Relaxed structures from a DFT study of these cases:
- tetrakis(dimethylamido)hafnium adsorbed on a full inhibitor layer of acetylacetone (enol) (bound by Hacac → C5H7O2* + ½ H2; 2.7 per nm²) on bare Co(0001)
- the reaction Hf(NMe2)4 → C8H23HfN4* + H* (by C-H scission; Hf(NMe2)4 = tetrakis(dimethylamido)hafnium) at a full inhibitor layer of acetylacetone (enol) (bound by Hacac → C5H7O2* + ½ H2; 2.7 per nm²) on bare Co(0001)
- the reaction [C5H7O2]* + Hf(NMe2)4 → NMe2* + [C5H7O2]Hf(NMe2)3* (Hf(NMe2)4 = tetrakis(dimethylamido)hafnium) at a full inhibitor layer of acetylacetone (enol) (bound by Hacac → C5H7O2* + ½ H2; 2.7 per nm²) on bare Co(0001)
- the reaction Hf(NMe2)4 → Hf(NMe2)3* + NMe2* (Hf(NMe2)4 = tetrakis(dimethylamido)hafnium) at a full inhibitor layer of acetylacetone (enol) (bound by Hacac → C5H7O2* + ½ H2; 2.7 per nm²) on bare Co(0001)
- tetrakis(dimethylamido)hafnium adsorbed on a full inhibitor layer of acetylacetone (enol) (bound by Hacac → C5H7O2* + ½ H2; 2.7 per nm²), less one molecule per cell, on bare Co(0001)
- the reaction Hf(NMe2)4 → Hf(NMe2)3* + NMe2* (Hf(NMe2)4 = tetrakis(dimethylamido)hafnium) at a full inhibitor layer of acetylacetone (enol) (bound by Hacac → C5H7O2* + ½ H2; 2.7 per nm²), less one molecule per cell, on bare Co(0001)
- the reaction Hf(NMe2)4 → C8H23HfN4* + H* (by C-H scission; Hf(NMe2)4 = tetrakis(dimethylamido)hafnium) at a full inhibitor layer of acetylacetone (enol) (bound by Hacac → C5H7O2* + ½ H2; 2.7 per nm²), less one molecule per cell, on bare Co(0001)
- the reaction [C5H7O2]* + Hf(NMe2)4 → NMe2* + [C5H7O2]Hf(NMe2)3* (Hf(NMe2)4 = tetrakis(dimethylamido)hafnium) at a full inhibitor layer of acetylacetone (enol) (bound by Hacac → C5H7O2* + ½ H2; 2.7 per nm²), less one molecule per cell, on bare Co(0001)

They can include metastable forms and reference structures, such as a clean host or a free molecule. Learned potentials proposed many of the starting structures, and made any amorphous part.

A slab (C28Co112H52HfN4O8, net moment 200.5 μB), relaxed in r2SCAN+rVV10 with the first 56 atoms held:
205
Lattice="13.0347 0 0 -6.5174 11.2884 0 0 0 30" pbc="T T F"
Co 3.724 0.537 6
Co 10.242 0.537 6
Co -0.466 1.344 6
Co 6.052 1.344 6
Co 1.862 2.15 6
Co 8.38 2.15 6
Co 4.19 2.957 6
Co 10.707 2.957 6
Co 0 3.763 6
Co 6.517 3.763 6
Co 2.328 4.569 6
Co 8.845 4.569 6
Co -1.862 5.375 6
Co 4.655 5.375 6
Co 0.465 6.182 6
Co 6.983 6.182 6
Co -3.724 6.988 6
Co 2.793 6.988 6
Co -1.397 7.794 6
Co 5.121 7.794 6
Co 0.931 8.601 6
Co 7.448 8.601 6
Co -3.259 9.407 6
Co 3.259 9.407 6
Co -0.931 10.213 6
Co 5.586 10.213 6
Co -5.121 11.02 6
Co 1.397 11.02 6
Co 5.121 0.269 8.001
Co 11.638 0.269 8.001
Co 0.931 1.075 8.001
Co 7.448 1.075 8.001
Co 3.259 1.881 8.001
Co 9.776 1.881 8.001
Co -0.931 2.688 8.001
Co 5.586 2.688 8.001
Co 1.397 3.494 8.001
Co 7.914 3.494 8.001
Co 3.724 4.3 8.001
Co 10.242 4.3 8.001
Co -0.465 5.107 8.001
Co 6.052 5.107 8.001
Co 1.862 5.913 8.001
Co 8.38 5.913 8.001
Co -2.328 6.719 8.001
Co 4.19 6.719 8.001
Co 0 7.526 8.001
Co 6.517 7.526 8.001
Co -4.19 8.332 8.001
Co 2.328 8.332 8.001
Co -1.862 9.138 8.001
Co 4.655 9.138 8.001
Co 0.466 9.945 8.001
Co 6.983 9.945 8.001
Co -3.724 10.751 8.001
Co 2.793 10.751 8.001
Co -0.462 1.34 10.006
Co 1.9 2.142 10.04
Co 0.008 3.777 10.009
Co 2.344 4.582 10.039
Co -1.847 5.365 10.039
Co 4.651 5.38 10.04
Co -3.723 6.984 10.013
Co -1.361 7.787 10.04
Co -3.251 9.419 10.01
Co -0.915 10.226 10.044
Co -5.104 11.01 10.038
Co 1.389 11.022 10.042
Co 3.761 0.548 10.119
Co 10.244 0.568 10.053
Co 6.059 1.355 10.076
Co 8.389 2.164 10.103
Co 4.202 2.945 10.098
Co 10.689 2.958 10.059
Co 6.532 3.742 10.081
Co 8.861 4.562 10.112
Co 0.499 6.192 10.116
Co 6.993 6.207 10.055
Co 2.799 7.001 10.066
Co 5.13 7.809 10.09
Co 0.944 8.59 10.1
Co 7.43 8.603 10.068
Co 3.274 9.387 10.083
Co 5.602 10.205 10.104
Co 0.887 1.085 11.892
Co -0.907 2.696 11.906
Co 1.374 3.497 11.892
Co 6.05 5.105 11.905
Co -2.368 6.728 11.898
Co -4.164 8.339 11.916
Co -1.888 9.14 11.895
Co 2.791 10.748 11.904
Co 11.603 0.294 11.986
Co 7.487 1.042 12.011
Co 3.739 4.309 11.995
Co -0.466 5.092 12.009
Co 8.351 5.946 12.01
Co 4.234 6.694 12.003
Co 0.477 9.951 12.007
Co -3.725 10.738 12.007
Co 5.22 0.213 12.085
Co 3.132 1.854 12.145
Co 9.837 1.904 12.102
Co 5.609 2.654 12.091
Co 10.34 4.342 12.064
Co 1.963 5.859 12.069
Co -0.122 7.505 12.141
Co 6.577 7.544 12.086
Co 2.36 8.301 12.089
Co 7.078 9.987 12.061
Co 7.858 3.546 12.159
Co 4.614 9.192 12.162
O 8.365 2.151 13.618
O 3.953 3.037 13.563
O 5.183 7.822 13.626
O 0.679 8.685 13.57
O 3.255 0.399 13.676
O 8.408 4.874 13.672
O 0.032 6.049 13.659
O 5.057 10.545 13.673
C 4.543 0.151 14
C 10.319 3.463 14.049
C 9.719 4.769 13.979
C 1.322 5.807 13.978
C 2.249 6.919 14.01
C 6.369 10.521 13.983
C 5.477 1.251 14.054
C 9.592 2.223 14.146
C 5.137 2.65 14.076
C 6.419 7.971 14.123
C 1.877 8.311 14.062
C 7.046 9.272 14.094
H -0.071 1.342 14.356
H -3.018 6.846 14.447
H 6.425 1.021 14.529
H -1.734 3.441 14.514
H 1.039 3.75 14.544
H 3.2 6.704 14.489
H -2.256 9.366 14.489
H -5.005 9.315 14.552
H 1.435 0.479 14.74
C 0.349 0.416 14.762
H 5.457 4.591 14.84
H 10.14 0.268 14.872
C 1.548 4.65 14.906
C -2.777 5.861 14.862
H 6.803 5.982 14.854
H 2.168 10.234 14.88
C -1.756 10.252 14.895
H 2.608 4.425 15.013
H -1.699 5.787 14.981
H -0.698 10.024 15.008
H 6.807 3.474 15.149
C 5.723 3.566 15.098
C 2.447 9.207 15.108
C 9.929 1.266 15.245
C 6.841 7.013 15.189
H 3.532 9.127 15.156
H 7.859 7.223 15.511
H 0.022 0.32 15.806
H 10.801 1.601 15.808
H -3.258 5.779 15.845
H 9.073 1.221 15.928
H 1.136 4.903 15.892
H -2.186 10.465 15.883
H 2.957 2.163 16.076
H 5.297 3.336 16.084
H 6.173 7.142 16.051
H 2.027 8.941 16.087
H 5.454 9.654 16.476
H 2.529 0.546 16.627
H 10.74 3.69 16.891
C 2.848 1.531 16.971
H -0.544 3.904 17.052
H -5.148 9.458 17.098
H 3.849 1.422 17.422
C 5.264 9.986 17.509
H 4.412 10.67 17.482
C -1.462 3.703 17.609
H 2.529 4.089 17.701
N 1.898 2.078 17.913
H 4.972 9.098 18.089
C -5.451 9.774 18.109
N 6.421 10.639 18.077
H 9.609 1.988 18.311
N -1.358 2.45 18.32
H -1.644 4.55 18.29
C 2.367 3.328 18.478
H -4.591 10.29 18.558
Hf 0.226 1.244 18.73
H 7.405 8.865 18.702
C 10.446 2.119 19.013
H 3.317 3.204 19.021
H 1.637 3.739 19.185
H 10.554 1.185 19.576
H 10.156 2.901 19.731
N 0.376 1.216 20.77
H -0.058 3.266 20.942
H -5.751 10.453 20.983
C 0.669 0.065 21.594
C 0.22 2.413 21.568
H 1.144 2.679 22.105
H 1.606 0.191 22.16
H -0.571 2.294 22.325
H 6.389 11.168 22.331

A slab (C20Co112H28O8, net moment 201 μB), relaxed in r2SCAN+rVV10 with the first 56 atoms held:
168
Lattice="13.0347 0 0 -6.5174 11.2884 0 0 0 25" pbc="T T F"
Co 3.724 0.537 6
Co 10.242 0.537 6
Co -0.466 1.344 6
Co 6.052 1.344 6
Co 1.862 2.15 6
Co 8.38 2.15 6
Co 4.19 2.957 6
Co 10.707 2.957 6
Co 0 3.763 6
Co 6.517 3.763 6
Co 2.328 4.569 6
Co 8.845 4.569 6
Co -1.862 5.375 6
Co 4.655 5.375 6
Co 0.465 6.182 6
Co 6.983 6.182 6
Co -3.724 6.988 6
Co 2.793 6.988 6
Co -1.397 7.794 6
Co 5.121 7.794 6
Co 0.931 8.601 6
Co 7.448 8.601 6
Co -3.259 9.407 6
Co 3.259 9.407 6
Co -0.931 10.213 6
Co 5.586 10.213 6
Co -5.121 11.02 6
Co 1.397 11.02 6
Co 5.121 0.269 8.001
Co 11.638 0.269 8.001
Co 0.931 1.075 8.001
Co 7.448 1.075 8.001
Co 3.259 1.881 8.001
Co 9.776 1.881 8.001
Co -0.931 2.688 8.001
Co 5.586 2.688 8.001
Co 1.397 3.494 8.001
Co 7.914 3.494 8.001
Co 3.724 4.3 8.001
Co 10.242 4.3 8.001
Co -0.465 5.107 8.001
Co 6.052 5.107 8.001
Co 1.862 5.913 8.001
Co 8.38 5.913 8.001
Co -2.328 6.719 8.001
Co 4.19 6.719 8.001
Co 0 7.526 8.001
Co 6.517 7.526 8.001
Co -4.19 8.332 8.001
Co 2.328 8.332 8.001
Co -1.862 9.138 8.001
Co 4.655 9.138 8.001
Co 0.466 9.945 8.001
Co 6.983 9.945 8.001
Co -3.724 10.751 8.001
Co 2.793 10.751 8.001
Co 10.272 0.53 10.035
Co 3.743 0.557 10.044
Co -0.464 1.345 10.037
Co 1.883 2.162 10.036
Co 10.717 2.974 10.03
Co 0.021 3.79 10.028
Co 6.988 6.218 10.048
Co -3.722 6.993 10.028
Co -1.364 7.796 10.041
Co -3.251 9.414 10.004
Co -0.913 10.227 10.041
Co -5.131 11.025 10.033
Co 1.395 11.024 10.038
Co 6.072 1.345 10.075
Co 8.39 2.17 10.096
Co 4.195 2.988 10.094
Co 6.558 3.754 10.054
Co 2.352 4.584 10.079
Co 8.847 4.575 10.085
Co -1.839 5.375 10.05
Co 4.647 5.374 10.063
Co 0.497 6.2 10.141
Co 2.794 6.996 10.089
Co 5.133 7.814 10.097
Co 0.936 8.601 10.097
Co 7.44 8.622 10.07
Co 3.274 9.381 10.084
Co 5.606 10.208 10.144
Co 0.949 1.102 11.935
Co 9.856 1.873 11.927
Co -0.9 2.701 11.927
Co 1.408 3.491 11.943
Co 6.09 5.089 11.896
Co -2.357 6.751 11.902
Co -1.901 9.181 11.915
Co -3.725 10.754 11.902
Co 2.783 10.764 11.912
Co 5.11 0.263 12.006
Co 7.506 1.07 12.02
Co 3.249 1.859 12.012
Co 5.588 2.677 11.974
Co 10.29 4.284 11.992
Co -0.504 5.106 12.038
Co 8.405 5.946 12.009
Co 4.218 6.688 11.989
Co -4.147 8.35 11.95
Co 0.456 10.001 12.014
Co 11.629 0.313 12.062
Co 3.77 4.293 12.132
Co 1.924 5.853 12.114
Co 6.6 7.529 12.064
Co 2.321 8.306 12.074
Co 7.099 9.989 12.109
Co 7.89 3.479 12.207
Co -0.139 7.552 12.15
Co 4.583 9.184 12.161
O 4.752 1.519 13.519
O 8.919 4.651 13.553
O 5.032 7.724 13.574
O 0.763 8.734 13.58
O -0.214 6.187 13.685
O 5.187 10.469 13.695
O 7.768 2.166 13.766
C 1.043 5.816 14.014
C 6.294 7.71 14.043
C 6.482 10.283 14.028
C 2.09 6.804 14.077
C 1.904 8.234 14.083
C 7.031 8.952 14.061
O 4.234 4.262 14.159
H 0.345 1.052 14.512
H 3.013 6.467 14.531
H -5.021 8.876 14.52
H 0.324 3.897 14.61
H 6.264 5.665 14.685
H 2.763 10.101 14.696
H -2.724 10.671 14.707
C 4.566 1.349 14.799
C 9.278 4.456 14.791
C 0.551 0.056 14.918
H 2.045 4.131 14.941
C 1.078 4.621 14.931
C 8.19 2.228 14.97
H -1.852 5.351 15.03
H -3.164 6.491 15.028
C 6.646 6.632 15.016
H -1.01 10.734 14.982
H -4.89 11.227 15.031
H 7.725 6.571 15.139
C 2.636 9.085 15.071
H 7.627 0.198 15.237
C 4.307 3.782 15.321
H 3.622 8.675 15.278
C -1.951 11.221 15.26
C -2.877 5.499 15.388
C 8.897 3.326 15.494
C 4.394 2.409 15.663
C 7.893 1.056 15.85
H -6.438 11.279 15.907
H 0.833 4.948 15.951
H 6.206 6.869 15.994
H 2.057 9.122 16.004
H 4.072 5.754 16.159
H -2.122 11.13 16.332
H 8.743 0.81 16.488
H 7.043 1.298 16.497
H 9.223 3.251 16.524
C 4.266 4.739 16.494
H -2.886 5.468 16.477
H 4.322 2.17 16.717
H 5.219 4.719 17.03
H 3.49 4.435 17.2

A slab (C28Co112H52HfN4O8, net moment 201.4 μB), relaxed in r2SCAN+rVV10 with the first 56 atoms held:
205
Lattice="13.0347 0 0 -6.5174 11.2884 0 0 0 30" pbc="T T F"
Co 3.724 0.537 6
Co 10.242 0.537 6
Co -0.466 1.344 6
Co 6.052 1.344 6
Co 1.862 2.15 6
Co 8.38 2.15 6
Co 4.19 2.957 6
Co 10.707 2.957 6
Co 0 3.763 6
Co 6.517 3.763 6
Co 2.328 4.569 6
Co 8.845 4.569 6
Co -1.862 5.375 6
Co 4.655 5.375 6
Co 0.465 6.182 6
Co 6.983 6.182 6
Co -3.724 6.988 6
Co 2.793 6.988 6
Co -1.397 7.794 6
Co 5.121 7.794 6
Co 0.931 8.601 6
Co 7.448 8.601 6
Co -3.259 9.407 6
Co 3.259 9.407 6
Co -0.931 10.213 6
Co 5.586 10.213 6
Co -5.121 11.02 6
Co 1.397 11.02 6
Co 5.121 0.269 8.001
Co 11.638 0.269 8.001
Co 0.931 1.075 8.001
Co 7.448 1.075 8.001
Co 3.259 1.881 8.001
Co 9.776 1.881 8.001
Co -0.931 2.688 8.001
Co 5.586 2.688 8.001
Co 1.397 3.494 8.001
Co 7.914 3.494 8.001
Co 3.724 4.3 8.001
Co 10.242 4.3 8.001
Co -0.465 5.107 8.001
Co 6.052 5.107 8.001
Co 1.862 5.913 8.001
Co 8.38 5.913 8.001
Co -2.328 6.719 8.001
Co 4.19 6.719 8.001
Co 0 7.526 8.001
Co 6.517 7.526 8.001
Co -4.19 8.332 8.001
Co 2.328 8.332 8.001
Co -1.862 9.138 8.001
Co 4.655 9.138 8.001
Co 0.466 9.945 8.001
Co 6.983 9.945 8.001
Co -3.724 10.751 8.001
Co 2.793 10.751 8.001
Co -0.468 1.341 10.006
Co 1.894 2.146 10.035
Co 10.686 2.962 10.044
Co 0 3.782 10.006
Co 2.342 4.58 10.033
Co -1.853 5.377 10.046
Co 4.647 5.382 10.036
Co -3.729 6.989 10.025
Co -1.361 7.789 10.046
Co -3.255 9.421 10.02
Co -5.103 11.009 10.042
Co 1.389 11.015 10.038
Co 3.755 0.55 10.119
Co 10.246 0.564 10.052
Co 6.06 1.348 10.051
Co 8.389 2.164 10.094
Co 4.201 2.945 10.096
Co 6.528 3.742 10.064
Co 8.858 4.564 10.107
Co 0.496 6.196 10.118
Co 6.994 6.204 10.058
Co 2.798 7.004 10.074
Co 5.13 7.809 10.088
Co 0.941 8.586 10.106
Co 7.435 8.605 10.081
Co 3.274 9.385 10.088
Co -0.921 10.219 10.057
Co 5.602 10.204 10.112
Co 0.877 1.09 11.889
Co -0.912 2.702 11.907
Co 1.358 3.501 11.883
Co 6.037 5.096 11.896
Co -2.363 6.729 11.927
Co -1.88 9.156 11.928
Co 2.794 10.749 11.906
Co 11.605 0.293 11.998
Co 7.48 1.035 11.995
Co 3.724 4.298 12.001
Co 10.334 4.343 12.05
Co -0.475 5.105 12.01
Co 8.342 5.939 12.023
Co 4.229 6.687 12.007
Co -4.169 8.347 11.975
Co 0.482 9.947 12.008
Co -3.725 10.766 12.016
Co 5.215 0.225 12.069
Co 3.114 1.869 12.147
Co 9.838 1.902 12.08
Co 5.606 2.648 12.057
Co 7.843 3.539 12.132
Co 1.957 5.847 12.061
Co 6.571 7.534 12.072
Co 2.361 8.303 12.107
Co 7.083 9.992 12.074
Co -0.1 7.508 12.166
Co 4.62 9.194 12.17
H -2.789 8.076 12.939
O 8.272 2.13 13.576
O 3.837 3.084 13.592
O 5.201 7.811 13.627
O 0.753 8.661 13.608
O 3.231 0.433 13.695
O 8.451 4.818 13.655
O 0.004 6.054 13.675
O 5.081 10.552 13.696
C 4.537 0.215 13.976
C 5.447 1.346 13.995
C 5.067 2.734 14.024
C 10.309 3.315 13.977
C 9.758 4.655 13.969
C 1.29 5.756 13.967
C 2.266 6.83 13.983
C 6.39 10.508 14.014
C 9.52 2.114 14.069
C 6.45 7.953 14.1
C 1.926 8.229 14.102
C 7.065 9.26 14.106
H 0.07 1.334 14.355
H -1.748 3.238 14.448
H 6.406 1.143 14.458
H 0.942 3.713 14.537
H 3.207 6.577 14.464
H -4.982 9.296 14.556
H -2.248 9.472 14.636
H 5.43 4.7 14.688
H -2.948 6.666 14.661
H 9.571 0.119 14.797
C 0.376 0.388 14.816
H 6.866 5.955 14.803
H 1.461 0.378 14.905
C 1.467 4.599 14.91
C -1.714 10.378 14.932
C 5.664 3.684 15.008
H 2.516 4.342 15.043
C -2.733 5.638 14.961
H -0.652 10.142 14.986
C 9.793 1.121 15.141
H 6.744 3.567 15.09
H -1.656 5.531 15.07
C 6.899 6.981 15.146
H 3.585 9.187 15.091
C 2.518 9.012 15.232
H 1.999 9.965 15.308
H 7.925 7.194 15.445
H 10.833 1.149 15.454
H -0.071 0.342 15.818
H 1.031 4.871 15.881
H 9.818 5.454 15.93
H -2.066 10.67 15.933
H 9.153 1.357 16.003
H 5.207 3.529 15.994
H 6.247 7.092 16.023
H 3.28 1.672 16.153
H 2.378 8.465 16.171
H -1.375 7.269 16.75
H 5.698 1.3 16.823
H -4.496 10.023 16.95
H 0.257 9.397 17.082
C 3.054 1.696 17.23
H -3.107 7.741 17.284
C -2.037 7.893 17.339
H 2.03 1.343 17.365
H 7.558 8.646 17.464
H 3.092 2.747 17.551
H 6.933 10.299 17.627
C -5.202 9.677 17.721
C 5.349 1.334 17.865
N 3.975 0.882 17.997
N -1.55 8.913 18.074
C -0.098 9.045 18.056
H 5.472 2.364 18.228
H 0.38 8.08 18.265
H 6.028 0.705 18.458
H 0.229 9.752 18.822
N -4.614 9.77 19.046
Hf -2.716 10.423 18.993
H 7.216 8.286 19.943
C 7.522 9.332 20.087
H 6.606 9.939 20.109
N -1.952 10.661 20.849
H 5.098 1.395 20.891
H -2.352 8.609 21.109
H -5.033 9.415 21.064
C 5.147 0.509 21.526
C -1.918 9.456 21.656
H 6.201 0.331 21.788
H -0.89 9.172 21.926
H 4.615 0.736 22.461
H -2.488 9.571 22.589

A slab (C28Co112H52HfN4O8, net moment 201.9 μB), relaxed in r2SCAN+rVV10 with the first 56 atoms held:
205
Lattice="13.0347 0 0 -6.5174 11.2884 0 0 0 30" pbc="T T F"
Co 3.724 0.537 6
Co 10.242 0.537 6
Co -0.466 1.344 6
Co 6.052 1.344 6
Co 1.862 2.15 6
Co 8.38 2.15 6
Co 4.19 2.957 6
Co 10.707 2.957 6
Co 0 3.763 6
Co 6.517 3.763 6
Co 2.328 4.569 6
Co 8.845 4.569 6
Co -1.862 5.375 6
Co 4.655 5.375 6
Co 0.465 6.182 6
Co 6.983 6.182 6
Co -3.724 6.988 6
Co 2.793 6.988 6
Co -1.397 7.794 6
Co 5.121 7.794 6
Co 0.931 8.601 6
Co 7.448 8.601 6
Co -3.259 9.407 6
Co 3.259 9.407 6
Co -0.931 10.213 6
Co 5.586 10.213 6
Co -5.121 11.02 6
Co 1.397 11.02 6
Co 5.121 0.269 8.001
Co 11.638 0.269 8.001
Co 0.931 1.075 8.001
Co 7.448 1.075 8.001
Co 3.259 1.881 8.001
Co 9.776 1.881 8.001
Co -0.931 2.688 8.001
Co 5.586 2.688 8.001
Co 1.397 3.494 8.001
Co 7.914 3.494 8.001
Co 3.724 4.3 8.001
Co 10.242 4.3 8.001
Co -0.465 5.107 8.001
Co 6.052 5.107 8.001
Co 1.862 5.913 8.001
Co 8.38 5.913 8.001
Co -2.328 6.719 8.001
Co 4.19 6.719 8.001
Co 0 7.526 8.001
Co 6.517 7.526 8.001
Co -4.19 8.332 8.001
Co 2.328 8.332 8.001
Co -1.862 9.138 8.001
Co 4.655 9.138 8.001
Co 0.466 9.945 8.001
Co 6.983 9.945 8.001
Co -3.724 10.751 8.001
Co 2.793 10.751 8.001
Co -0.466 1.333 10.013
Co 10.687 2.966 10.04
Co 0.012 3.761 10.012
Co -1.875 5.38 10.031
Co 4.641 5.385 10.049
Co 0.507 6.189 10.041
Co -3.724 6.987 10.047
Co -1.388 7.798 10.017
Co 0.952 8.607 10.018
Co -3.25 9.422 10.04
Co -0.939 10.224 10.038
Co -5.096 11.013 10.037
Co 1.397 11.04 10.024
Co 3.751 0.561 10.124
Co 10.255 0.562 10.053
Co 6.055 1.352 10.066
Co 1.886 2.172 10.068
Co 8.392 2.163 10.113
Co 4.198 2.955 10.1
Co 6.53 3.74 10.068
Co 2.326 4.584 10.128
Co 8.856 4.561 10.117
Co 7.005 6.199 10.058
Co 2.795 6.986 10.133
Co 5.127 7.8 10.095
Co 7.443 8.602 10.067
Co 3.284 9.391 10.069
Co 5.607 10.199 10.115
Co 0.887 1.073 11.893
Co -0.911 2.684 11.907
Co -0.484 5.144 11.882
Co 6.055 5.102 11.901
Co -0.014 7.539 11.909
Co 0.48 9.92 11.911
Co 2.773 10.741 11.904
Co 11.609 0.269 12.012
Co 7.467 1.025 12.019
Co 1.307 3.485 12.037
Co 3.756 4.324 12.028
Co 8.385 5.946 12.035
Co -2.299 6.742 11.963
Co -4.145 8.347 11.975
Co -1.835 9.141 11.966
Co -3.717 10.757 12.024
Co 5.223 0.206 12.079
Co 9.843 1.871 12.085
Co 5.605 2.659 12.072
Co 7.854 3.537 12.143
Co 10.354 4.319 12.075
Co 4.241 6.669 12.059
Co 6.591 7.531 12.053
Co 2.287 8.378 12.05
Co 7.091 9.979 12.059
Co 3.129 1.854 12.154
Co 1.792 5.916 12.206
Co 4.602 9.181 12.157
H -2.785 8.071 12.97
O 8.212 2.122 13.582
O 3.899 3.048 13.585
O 5.154 7.76 13.595
O 3.242 0.395 13.726
O 1.619 4.577 13.728
O 8.625 4.786 13.656
O 2.412 7.193 13.659
O 5.084 10.487 13.692
C 4.551 0.165 13.976
C 5.474 1.284 13.982
C 10.339 3.122 13.991
C 9.904 4.509 13.998
C 7.057 9.147 14.04
C 6.397 10.412 13.993
C 9.462 1.977 14.054
C 5.103 2.672 14.055
C 6.417 7.853 14.051
H 6.428 1.069 14.445
H 11.315 2.96 14.444
H 0.062 1.206 14.463
H -4.987 9.16 14.484
H -2.194 9.416 14.644
H 6.728 5.845 14.747
H -2.641 6.495 14.658
H 2.631 11.282 14.784
C 0.388 0.24 14.86
H 1.475 0.238 14.92
H 5.323 4.573 14.942
C 2.534 7.066 14.932
C -1.672 10.331 14.936
C 1.898 4.661 14.975
H -1.409 5.277 15.033
C -2.484 5.458 14.964
H -0.601 10.124 14.979
C 9.631 0.923 15.097
H 6.756 3.522 15.142
C 5.666 3.555 15.119
C 6.862 6.866 15.081
H 3.611 8.883 15.164
H 10.678 0.717 15.302
H 2.178 2.585 15.291
H 7.92 7.005 15.306
C 2.338 5.844 15.582
C 2.843 8.311 15.69
H 1.943 8.938 15.726
H 0.606 3.19 15.797
C 1.676 3.422 15.782
H -0.03 0.121 15.87
H -2.015 10.618 15.942
H 9.146 1.278 16.017
H -2.932 5.317 15.958
H 6.281 7.027 16
H 5.281 3.237 16.098
H -4.19 9.555 16.318
H 6.651 1.034 16.636
H 2.503 5.82 16.651
H 3.152 8.101 16.714
H 2.029 3.531 16.807
H -1.062 8.302 16.832
H 2.664 0.6 17.192
H -1.371 6.615 17.255
H 0.289 7.247 17.253
H -3.694 8.187 17.333
C -4.122 9.192 17.352
C -0.754 7.488 17.505
C 6.355 0.975 17.689
H 5.303 1.264 17.749
H -5.15 9.115 17.737
H 2.093 11.053 17.705
C 1.299 10.445 18.12
C 2.671 0.138 18.191
N -3.315 10.076 18.164
N 0.032 10.919 18.21
H 6.944 1.71 18.25
H 1.507 9.437 18.455
H 1.639 0.158 18.573
H 3.267 0.779 18.854
N -0.905 7.876 18.899
Hf -1.525 9.78 19.055
H -1.084 5.927 19.686
H 0.564 6.569 19.666
C -0.491 6.844 19.816
H -0.613 7.181 20.846
N -1.685 10.27 21.012
H 0.41 10.08 21.135
H -3.747 10.569 21.207
C -0.448 10.343 21.765
C -2.837 10.631 21.806
H 6.253 0.067 22.154
H 3.763 0.366 22.201
H -0.453 9.654 22.622
H -2.957 9.96 22.669
